Relaxed structures from a DFT study of these cases:
- RuO4 adsorbed on a full inhibitor layer of butylphosphonic acid (bound by BuPO3H2 → PC4H10O3* + ½ H2; 5.4 per nm²) on bare Cu(111)
- the reaction [C4H9O3P]H* + RuO4 → [C4H9O3P]ORuO2(OH)* at a full inhibitor layer of butylphosphonic acid (bound by BuPO3H2 → PC4H10O3* + ½ H2; 5.4 per nm²) on bare Cu(111)
- the reaction RuO4 → RuO3* + O* at a full inhibitor layer of butylphosphonic acid (bound by BuPO3H2 → PC4H10O3* + ½ H2; 5.4 per nm²) on bare Cu(111)
- RuO4 adsorbed on a full inhibitor layer of butylphosphonic acid (bound by BuPO3H2 → PC4H10O3* + ½ H2; 5.4 per nm²), less one molecule per cell, on bare Cu(111)
- the reaction RuO4 → RuO3* + O* at a full inhibitor layer of butylphosphonic acid (bound by BuPO3H2 → PC4H10O3* + ½ H2; 5.4 per nm²), less one molecule per cell, on bare Cu(111)
- the reaction [C4H9O3P]H* + RuO4 → [C4H9O3P]RuO3(OH)* at a full inhibitor layer of butylphosphonic acid (bound by BuPO3H2 → PC4H10O3* + ½ H2; 5.4 per nm²), less one molecule per cell, on bare Cu(111)
- the reaction RuO4 → RuO4* (between the inhibitors) at a full inhibitor layer of butylphosphonic acid (bound by BuPO3H2 → PC4H10O3* + ½ H2; 5.4 per nm²), less one molecule per cell, on bare Cu(111)

They can include metastable forms and reference structures, such as a clean host or a free molecule. Learned potentials proposed many of the starting structures, and made any amorphous part.

A slab (C28Cu108H70O25P7Ru), relaxed in r2SCAN+rVV10 with the first 54 atoms held:
239
Lattice="13.0813 0 0 -6.5407 11.3288 0 0 0 27.5" pbc="T T F"
Cu 2.907 0 6
Cu 7.267 0 6
Cu 11.628 0 6
Cu 0.727 1.259 6
Cu 5.087 1.259 6
Cu 9.448 1.259 6
Cu -1.454 2.518 6
Cu 2.907 2.518 6
Cu 7.267 2.518 6
Cu 0.727 3.776 6
Cu 5.087 3.776 6
Cu 9.448 3.776 6
Cu -1.454 5.035 6
Cu 2.907 5.035 6
Cu 7.267 5.035 6
Cu -3.634 6.294 6
Cu 0.727 6.294 6
Cu 5.087 6.294 6
Cu -1.454 7.553 6
Cu 2.907 7.553 6
Cu 7.267 7.553 6
Cu -3.634 8.811 6
Cu 0.727 8.811 6
Cu 5.087 8.811 6
Cu -5.814 10.07 6
Cu -1.453 10.07 6
Cu 2.907 10.07 6
Cu 1.454 0 8.055
Cu 5.814 0 8.055
Cu 10.174 0 8.055
Cu -0.727 1.259 8.055
Cu 3.634 1.259 8.055
Cu 7.994 1.259 8.055
Cu 1.454 2.518 8.055
Cu 5.814 2.518 8.055
Cu 10.174 2.518 8.055
Cu -0.727 3.776 8.055
Cu 3.634 3.776 8.055
Cu 7.994 3.776 8.055
Cu -2.907 5.035 8.055
Cu 1.454 5.035 8.055
Cu 5.814 5.035 8.055
Cu -0.727 6.294 8.055
Cu 3.634 6.294 8.055
Cu 7.994 6.294 8.055
Cu -2.907 7.553 8.055
Cu 1.454 7.553 8.055
Cu 5.814 7.553 8.055
Cu -5.087 8.811 8.055
Cu -0.727 8.811 8.055
Cu 3.634 8.811 8.055
Cu -2.907 10.07 8.055
Cu 1.454 10.07 8.055
Cu 5.814 10.07 8.055
Cu 4.345 0.009 10.089
Cu 2.183 1.238 10.141
Cu 6.536 1.241 10.096
Cu 10.901 1.231 10.092
Cu 0 2.506 10.075
Cu 4.339 2.511 10.083
Cu 8.735 2.492 10.123
Cu 2.17 3.76 10.13
Cu 6.538 3.767 10.093
Cu 10.897 3.77 10.12
Cu 0.005 5.045 10.103
Cu 4.34 5.024 10.129
Cu 8.719 4.993 10.088
Cu -2.176 6.278 10.139
Cu 2.164 6.298 10.126
Cu 6.52 6.263 10.096
Cu -0.028 7.55 10.099
Cu 4.366 7.525 10.122
Cu 8.711 7.522 10.069
Cu -2.188 8.799 10.081
Cu 2.196 8.813 10.11
Cu 6.515 8.805 10.128
Cu -4.374 10.049 10.123
Cu -0.016 10.076 10.09
Cu 4.358 10.058 10.138
Cu 2.16 11.311 10.109
Cu 6.545 11.298 10.096
Cu 0.761 1.244 12.09
Cu 9.457 1.22 12.133
Cu 5.069 1.256 12.088
Cu 7.295 2.498 12.087
Cu 11.618 2.485 12.074
Cu 0.705 3.758 12.092
Cu 5.074 3.767 12.087
Cu 7.262 4.988 12.113
Cu 9.453 6.232 12.072
Cu 0.713 6.402 12.144
Cu 7.243 7.521 12.062
Cu 2.899 7.574 12.143
Cu -3.663 8.727 12.08
Cu 0.721 8.848 12.069
Cu -1.46 10.081 12.061
Cu 5.123 11.302 12.121
Cu 2.888 2.506 12.19
Cu 9.477 3.687 12.205
Cu -1.449 5.012 12.165
Cu 2.866 5.049 12.153
Cu 5.081 6.233 12.187
Cu -1.469 7.57 12.184
Cu 5.077 8.784 12.185
Cu 7.288 9.989 12.198
Cu 2.891 10.064 12.171
Cu -3.638 11.283 12.168
Cu 0.677 11.321 12.168
O 5.557 2.478 13.742
O 8.245 5.915 13.748
O -0.379 0.984 13.772
O 9.639 0.045 13.874
O -0.199 4.161 13.879
O -2.572 10.583 13.883
O -2.493 8.057 13.997
O 4.238 8.477 14.043
O 5.155 6.123 14.228
O 0.413 6.631 14.156
O 0.596 11.287 14.218
O 9.296 3.667 14.281
O 7.209 10.062 14.258
O 3.121 2.473 14.395
O 2.156 4.907 14.487
H 2.413 3.948 14.579
P 0.587 5.221 14.671
P 0.268 0.093 14.844
P 8.977 5.067 14.806
H -2.636 6.69 14.758
P -2.294 9.372 14.782
P 8.496 0.182 14.894
P 4.57 2.647 14.909
H -0.268 10.18 14.852
H 2.103 1.393 14.973
H 8.865 2.37 15.039
H 4.89 4.873 14.96
P 4.908 7.453 14.96
H 6.65 8.789 14.976
O -2.764 5.791 15.192
O -0.829 9.473 15.316
O 1.498 0.795 15.504
O 6.272 8.018 15.505
O 8.571 1.579 15.596
O 4.741 4.05 15.559
H 1.821 9.358 15.802
H 4.946 10.454 15.811
H 4.846 0.525 15.891
H -4.304 8.919 15.894
H 7.111 4.36 16.041
H 3.104 6.474 16.066
C -3.34 9.313 16.23
C 2.1 10.329 16.228
C 5.667 11.183 16.193
H 11.664 0.795 16.334
C 4.933 1.548 16.262
H 0.125 2.879 16.267
C 7.99 4.966 16.286
C 0.249 5.019 16.415
C 3.911 7.128 16.411
H 5.991 1.711 16.497
H 7.627 5.981 16.487
H 3.152 10.271 16.507
H 1.733 3.473 16.634
H -0.821 5.189 16.552
H -3.523 10.344 16.551
H 3.448 8.07 16.713
C 0.672 3.615 16.864
H 0.781 5.799 16.971
H -2.527 7.467 17.042
H 3.005 1.57 17.239
H 9.172 3.423 17.238
H 0.212 10.786 17.191
H 5.251 5.653 17.277
H 6.932 9.831 17.309
C -2.783 8.475 17.385
C 4.05 1.776 17.492
C 8.733 4.393 17.493
C 1.26 10.644 17.469
C 6.305 10.707 17.497
C 4.64 6.498 17.603
H -1.849 8.916 17.747
H 4.099 2.828 17.795
H 9.565 5.054 17.754
H 0.427 0.162 17.882
H 8.144 0.259 17.906
H 5.325 7.232 18.04
H 8.375 7.899 18.149
H 0.98 8.594 18.064
H 11.517 2.584 18.174
H 2.988 5.266 18.192
H 4.634 9.54 18.157
C 0.464 3.331 18.346
H -2.048 11.176 18.327
H 6.957 3.602 18.398
C -3.793 8.382 18.524
C 1.354 9.526 18.502
C 5.26 10.351 18.547
H 0.924 2.363 18.572
H -1.468 4.283 18.638
C 4.467 0.891 18.661
C 7.811 4.226 18.694
C 3.646 6.013 18.654
H 2.409 9.352 18.745
H 4.593 11.207 18.705
C -0.996 3.307 18.768
H -4.088 9.394 18.825
H 1.014 4.067 18.94
H 5.493 1.138 18.955
H 7.393 5.202 18.966
H 2.994 6.842 18.954
H -2.93 6.616 19.448
O -0.004 6.512 19.468
H 2.518 0.713 19.59
H 8.92 2.624 19.641
H 4.935 4.55 19.602
H -0.485 9.929 19.578
C -3.254 7.622 19.725
H 6.523 9.047 19.731
H -1.104 3.035 19.82
C 0.586 9.838 19.777
C 3.532 1.026 19.854
C 8.517 3.609 19.892
C 4.322 5.412 19.878
C 5.881 9.921 19.868
H 3.476 2.061 20.199
H 9.352 4.231 20.225
H -2.386 8.132 20.15
H 0.921 10.781 20.218
H 6.495 10.72 20.291
H 4.978 6.141 20.361
H -4.002 7.525 20.513
H 0.716 9.055 20.525
H 3.586 5.083 20.612
H 5.117 9.664 20.604
H 3.863 0.41 20.691
H 7.836 3.488 20.736
Ru -0.046 5.981 21.091
O 1.081 4.723 21.292
O -1.605 5.417 21.46
O 0.355 7.28 22.109

A slab (C28Cu108H70O25P7Ru), relaxed in r2SCAN+rVV10 with the first 54 atoms held:
239
Lattice="13.0813 0 0 -6.5407 11.3288 0 0 0 27.5" pbc="T T F"
Cu 2.907 0 6
Cu 7.267 0 6
Cu 11.628 0 6
Cu 0.727 1.259 6
Cu 5.087 1.259 6
Cu 9.448 1.259 6
Cu -1.454 2.518 6
Cu 2.907 2.518 6
Cu 7.267 2.518 6
Cu 0.727 3.776 6
Cu 5.087 3.776 6
Cu 9.448 3.776 6
Cu -1.454 5.035 6
Cu 2.907 5.035 6
Cu 7.267 5.035 6
Cu -3.634 6.294 6
Cu 0.727 6.294 6
Cu 5.087 6.294 6
Cu -1.454 7.553 6
Cu 2.907 7.553 6
Cu 7.267 7.553 6
Cu -3.634 8.811 6
Cu 0.727 8.811 6
Cu 5.087 8.811 6
Cu -5.814 10.07 6
Cu -1.453 10.07 6
Cu 2.907 10.07 6
Cu 1.454 0 8.055
Cu 5.814 0 8.055
Cu 10.174 0 8.055
Cu -0.727 1.259 8.055
Cu 3.634 1.259 8.055
Cu 7.994 1.259 8.055
Cu 1.454 2.518 8.055
Cu 5.814 2.518 8.055
Cu 10.174 2.518 8.055
Cu -0.727 3.776 8.055
Cu 3.634 3.776 8.055
Cu 7.994 3.776 8.055
Cu -2.907 5.035 8.055
Cu 1.454 5.035 8.055
Cu 5.814 5.035 8.055
Cu -0.727 6.294 8.055
Cu 3.634 6.294 8.055
Cu 7.994 6.294 8.055
Cu -2.907 7.553 8.055
Cu 1.454 7.553 8.055
Cu 5.814 7.553 8.055
Cu -5.087 8.811 8.055
Cu -0.727 8.811 8.055
Cu 3.634 8.811 8.055
Cu -2.907 10.07 8.055
Cu 1.454 10.07 8.055
Cu 5.814 10.07 8.055
Cu 2.188 1.232 10.081
Cu 6.523 1.256 10.148
Cu 10.87 1.25 10.08
Cu -0.022 2.5 10.079
Cu 4.357 2.484 10.081
Cu 8.716 2.52 10.13
Cu 2.158 3.757 10.094
Cu 6.536 3.772 10.102
Cu 0.005 5.007 10.139
Cu 4.344 5.028 10.084
Cu 8.717 5.011 10.078
Cu -2.167 6.275 10.111
Cu 2.17 6.272 10.149
Cu 6.531 6.288 10.099
Cu -0.005 7.521 10.089
Cu 4.346 7.519 10.124
Cu -4.366 7.562 10.085
Cu -2.197 8.807 10.117
Cu 2.18 8.781 10.081
Cu 4.36 10.045 10.073
Cu -0.003 10.071 10.113
Cu 2.161 11.319 10.076
Cu 6.532 11.286 10.07
Cu 10.896 3.764 10.151
Cu 6.533 8.8 10.152
Cu -4.38 10.054 10.161
Cu -2.183 11.313 10.177
Cu 0.722 1.198 12.008
Cu 5.078 3.752 12.046
Cu -3.604 6.307 12.023
Cu 2.904 10.047 12.04
Cu 5.041 11.284 12.033
Cu 9.429 1.236 12.108
Cu 2.874 2.448 12.063
Cu 11.615 2.452 12.138
Cu 7.243 2.574 12.139
Cu 2.888 4.992 12.129
Cu 7.261 5.021 12.099
Cu 5.091 6.223 12.145
Cu -1.459 7.507 12.126
Cu 7.259 7.565 12.128
Cu 0.779 8.82 12.068
Cu 5.068 8.776 12.133
Cu 5.094 1.245 12.249
Cu 0.712 3.654 12.161
Cu 9.483 3.771 12.205
Cu -1.454 4.991 12.19
Cu 0.71 6.196 12.196
Cu 2.926 7.518 12.21
Cu -3.64 8.807 12.184
Cu -1.436 10.086 12.188
Cu -3.66 11.317 12.176
Cu 0.734 11.317 12.164
Cu 7.203 10.055 12.263
O -0.719 8.711 13.488
O 8.107 6.182 13.637
O 1.465 7.39 13.571
O 3.461 3.535 13.671
O 8.462 0.502 13.796
O 11.611 0.899 13.795
O 4.199 8.465 13.931
O -0.639 5.432 13.974
O 2.539 0.027 14.112
O 7.402 2.766 14.076
O 0.597 3.248 14.216
O 9.745 4.382 14.225
O 5.096 6.103 14.176
O -3.503 8.875 14.197
O 4.922 1.593 14.309
O 6.557 10.243 14.291
P 8.124 1.636 14.792
P 4.199 2.83 14.832
P 8.978 5.587 14.774
P 12.369 0.126 14.883
H 9.668 3.084 14.95
P 0.044 4.475 14.943
H 5.184 4.767 14.94
P 4.839 7.445 14.874
H -3.22 7.589 14.865
Ru 0.516 8.347 14.895
P -3.449 10.215 14.945
H 4.785 0.171 14.963
H 0.473 1.935 15.008
H 6.402 8.918 14.962
O -3.107 6.664 15.289
O 1.534 9.652 15.274
O -1.96 10.584 15.333
O 9.459 2.198 15.403
O 6.201 8.018 15.406
O 5.164 3.894 15.454
O 0.28 1.119 15.577
O 1.272 5.184 15.642
H 7.249 4.397 15.823
H 4.008 10.258 15.809
H 6.603 0.219 15.936
H 2.429 1.649 15.854
H 2.993 6.513 15.902
H -1.685 3.218 15.952
H 0.916 6.036 16.034
C 7.221 1.062 16.235
C 3.121 2.418 16.193
C 7.932 5.178 16.158
O 0.009 7.356 16.222
C 4.727 10.981 16.208
C -1.034 4.018 16.302
H 7.342 6.086 16.321
C 3.79 7.154 16.287
H -5.166 9.37 16.296
H 10.709 0.57 16.407
H 2.543 3.326 16.386
H 6.557 1.891 16.497
H -1.658 4.897 16.493
C -4.278 9.963 16.512
H 3.331 8.107 16.565
H -4.623 10.931 16.88
H 5.192 5.727 17.12
H -2.842 8.434 17.102
H 2.233 11.215 17.138
H 4.381 1.028 17.28
H 0.398 2.778 17.348
H 9.233 3.864 17.275
H 5.906 9.537 17.318
C 8.097 0.689 17.43
C 8.636 4.763 17.449
C 3.857 1.973 17.461
C 4.49 6.485 17.476
C 5.408 10.495 17.491
C -0.313 3.575 17.578
C -3.422 9.244 17.558
H -0.542 10.159 17.573
H 8.714 1.549 17.703
H 4.621 2.713 17.728
H 9.328 5.55 17.771
H 6.189 11.207 17.779
H 3.003 4.999 17.884
H 0.266 4.41 17.988
H 5.083 7.235 18.012
H -2.69 9.942 17.972
H 11.155 2.29 18.172
H 6.892 3.753 18.194
H 1.806 7.161 18.223
H 8.088 7.955 18.249
H 0.892 9.428 18.271
H 2.099 1.113 18.358
C 3.503 5.81 18.426
H 3.618 9.668 18.364
C 0.12 10.183 18.441
C 7.287 0.228 18.639
C 2.902 1.804 18.638
C -1.301 3.071 18.623
C 7.624 4.485 18.558
C -4.28 8.67 18.679
C 4.431 10.345 18.653
H 2.414 2.762 18.845
H 7.058 5.4 18.766
H 6.512 0.972 18.865
H -1.981 3.883 18.898
H 3.959 11.312 18.857
C 2.453 6.752 19.002
H -4.885 9.472 19.121
H 4.067 5.339 19.239
H -2.831 7.196 19.33
H -0.461 9.874 19.313
H 7.947 0.202 19.513
H 2.923 7.592 19.523
H 0.023 1.675 19.622
H 4.072 0.327 19.714
H 8.8 3.033 19.66
H 1.81 6.236 19.719
H 5.574 8.853 19.741
C 8.271 3.973 19.837
C -3.447 7.993 19.757
C 3.603 1.298 19.891
C -0.619 2.524 19.869
C 5.111 9.829 19.913
H 4.388 1.99 20.206
H 8.996 4.693 20.226
H -2.77 8.707 20.233
H 5.9 10.512 20.238
H 0.009 3.285 20.34
H -4.074 7.555 20.537
H 11.733 2.187 20.61
H 7.528 3.794 20.617
H 2.904 1.186 20.722
H 4.403 9.723 20.737

A slab (C28Cu108H70O25P7Ru, net moment 1.2 μB), relaxed in r2SCAN+rVV10 with the first 54 atoms held:
239
Lattice="13.0813 0 0 -6.5407 11.3288 0 0 0 27.5" pbc="T T F"
Cu 2.907 0 6
Cu 7.267 0 6
Cu 11.628 0 6
Cu 0.727 1.259 6
Cu 5.087 1.259 6
Cu 9.448 1.259 6
Cu -1.454 2.518 6
Cu 2.907 2.518 6
Cu 7.267 2.518 6
Cu 0.727 3.776 6
Cu 5.087 3.776 6
Cu 9.448 3.776 6
Cu -1.454 5.035 6
Cu 2.907 5.035 6
Cu 7.267 5.035 6
Cu -3.634 6.294 6
Cu 0.727 6.294 6
Cu 5.087 6.294 6
Cu -1.454 7.553 6
Cu 2.907 7.553 6
Cu 7.267 7.553 6
Cu -3.634 8.811 6
Cu 0.727 8.811 6
Cu 5.087 8.811 6
Cu -5.814 10.07 6
Cu -1.453 10.07 6
Cu 2.907 10.07 6
Cu 1.454 0 8.055
Cu 5.814 0 8.055
Cu 10.174 0 8.055
Cu -0.727 1.259 8.055
Cu 3.634 1.259 8.055
Cu 7.994 1.259 8.055
Cu 1.454 2.518 8.055
Cu 5.814 2.518 8.055
Cu 10.174 2.518 8.055
Cu -0.727 3.776 8.055
Cu 3.634 3.776 8.055
Cu 7.994 3.776 8.055
Cu -2.907 5.035 8.055
Cu 1.454 5.035 8.055
Cu 5.814 5.035 8.055
Cu -0.727 6.294 8.055
Cu 3.634 6.294 8.055
Cu 7.994 6.294 8.055
Cu -2.907 7.553 8.055
Cu 1.454 7.553 8.055
Cu 5.814 7.553 8.055
Cu -5.087 8.811 8.055
Cu -0.727 8.811 8.055
Cu 3.634 8.811 8.055
Cu -2.907 10.07 8.055
Cu 1.454 10.07 8.055
Cu 5.814 10.07 8.055
Cu 2.188 1.232 10.08
Cu 10.87 1.25 10.08
Cu 6.523 1.254 10.148
Cu -0.023 2.5 10.079
Cu 4.356 2.483 10.081
Cu 8.715 2.518 10.13
Cu 2.157 3.757 10.094
Cu 6.536 3.771 10.102
Cu 0.004 5.006 10.14
Cu 4.343 5.027 10.084
Cu 8.717 5.009 10.077
Cu -2.169 6.273 10.109
Cu 2.168 6.271 10.149
Cu 6.531 6.287 10.098
Cu -0.006 7.521 10.094
Cu 4.346 7.518 10.122
Cu -4.366 7.561 10.085
Cu -2.199 8.806 10.115
Cu 2.179 8.781 10.081
Cu 4.359 10.043 10.073
Cu -0.002 10.068 10.114
Cu 2.161 11.317 10.077
Cu 6.532 11.286 10.069
Cu 10.896 3.763 10.153
Cu 6.534 8.799 10.151
Cu -4.381 10.054 10.161
Cu -2.184 11.313 10.175
Cu 0.723 1.197 12.007
Cu 5.079 3.752 12.046
Cu -3.606 6.306 12.021
Cu 2.906 10.047 12.044
Cu 5.043 11.283 12.031
Cu 9.43 1.234 12.108
Cu 2.874 2.448 12.062
Cu 11.616 2.45 12.142
Cu 7.244 2.572 12.138
Cu 2.889 4.994 12.129
Cu 7.261 5.019 12.099
Cu 5.093 6.225 12.143
Cu -1.466 7.504 12.124
Cu 7.26 7.565 12.129
Cu 0.781 8.819 12.077
Cu 5.071 8.777 12.13
Cu 5.095 1.246 12.249
Cu 0.712 3.654 12.162
Cu 9.482 3.769 12.204
Cu -1.456 4.99 12.192
Cu 0.709 6.191 12.199
Cu 2.931 7.521 12.198
Cu -3.642 8.808 12.186
Cu -1.434 10.088 12.182
Cu -3.658 11.318 12.175
Cu 0.736 11.317 12.164
Cu 7.204 10.056 12.263
O 1.475 7.405 13.549
O -0.746 8.72 13.48
O 8.105 6.18 13.633
O 3.466 3.54 13.663
O 8.465 0.491 13.796
O 11.609 0.908 13.788
O 4.208 8.477 13.924
O -0.634 5.443 13.969
O 2.537 0.036 14.109
O 7.405 2.756 14.072
O 0.601 3.259 14.212
O 9.745 4.38 14.221
O 5.093 6.111 14.17
O -3.521 8.881 14.199
O 4.921 1.596 14.305
O 6.556 10.253 14.284
P 8.125 1.627 14.79
P 4.202 2.836 14.827
P 8.98 5.587 14.77
P 12.368 0.134 14.879
H 9.666 3.078 14.948
P 0.052 4.488 14.942
H 5.184 4.775 14.933
P 4.839 7.454 14.868
H -3.228 7.594 14.862
Ru 0.492 8.34 14.886
P -3.458 10.223 14.944
H 4.782 0.17 14.962
H 0.472 1.946 15.002
H 6.407 8.92 14.957
O -3.103 6.665 15.277
O 1.535 9.626 15.305
O -1.967 10.584 15.331
O 9.459 2.192 15.4
O 5.17 3.9 15.444
O 6.206 8.021 15.398
O 0.276 1.129 15.571
O 1.271 5.2 15.642
H 7.251 4.401 15.819
H 4.004 10.266 15.802
H 6.607 0.207 15.931
H 2.427 1.664 15.851
H -1.682 3.226 15.94
H 2.996 6.52 15.898
H 0.903 6.06 16.036
C 7.221 1.053 16.231
C 3.121 2.432 16.188
C 7.936 5.181 16.155
C 4.726 10.987 16.202
C -1.032 4.025 16.295
H 7.346 6.09 16.318
C 3.791 7.165 16.281
O 0.054 7.352 16.252
H -5.177 9.39 16.299
H 10.709 0.576 16.403
H 2.547 3.343 16.379
H 6.555 1.882 16.492
H -1.656 4.904 16.488
C -4.286 9.978 16.512
H 3.327 8.116 16.557
H -4.625 10.948 16.881
H 5.198 5.741 17.111
H -2.837 8.456 17.095
H 2.231 11.205 17.135
H 4.379 1.041 17.276
H 0.399 2.784 17.34
H 9.235 3.864 17.27
H 5.9 9.537 17.311
C 8.097 0.682 17.427
C 8.64 4.765 17.445
C 3.858 1.988 17.457
C 4.497 6.499 17.468
C 5.406 10.498 17.484
C -0.313 3.58 17.571
C -3.429 9.255 17.556
H -0.56 10.169 17.574
H 8.716 1.541 17.699
H 4.623 2.726 17.721
H 9.335 5.549 17.765
H 6.191 11.207 17.771
H 3.011 5.014 17.885
H 0.264 4.414 17.984
H 5.091 7.25 18.001
H -2.708 9.956 17.983
H 11.153 2.292 18.157
H 6.893 3.759 18.19
H 1.82 7.177 18.23
H 8.095 7.936 18.219
H 0.874 9.425 18.254
H 2.101 1.13 18.359
C 3.515 5.824 18.424
H 3.614 9.679 18.36
C 0.109 10.184 18.436
C 7.286 0.224 18.637
C 2.905 1.823 18.636
C -1.303 3.071 18.612
C 7.628 4.489 18.554
C 4.43 10.353 18.648
C -4.289 8.658 18.663
H 2.416 2.782 18.839
H 7.066 5.406 18.764
H 6.518 0.973 18.866
H -1.984 3.882 18.888
H 3.963 11.322 18.852
C 2.47 6.767 19.007
H -4.91 9.445 19.107
H 4.084 5.352 19.233
H -2.815 7.208 19.314
H -0.468 9.875 19.311
H 7.949 0.191 19.508
H 2.944 7.606 19.527
H 0.019 1.671 19.609
H 4.079 0.351 19.714
H 8.799 3.031 19.654
H 1.83 6.251 19.726
C -3.456 7.983 19.744
H 5.567 8.857 19.736
C 8.275 3.973 19.832
C 3.608 1.322 19.889
C -0.624 2.519 19.858
C 5.11 9.835 19.907
H 4.393 2.017 20.2
H 9.004 4.69 20.22
H -2.804 8.705 20.241
H 5.903 10.516 20.229
H 0.003 3.279 20.333
H -4.084 7.519 20.507
H 11.727 2.18 20.595
H 7.532 3.798 20.613
H 2.911 1.212 20.722
H 4.403 9.735 20.733
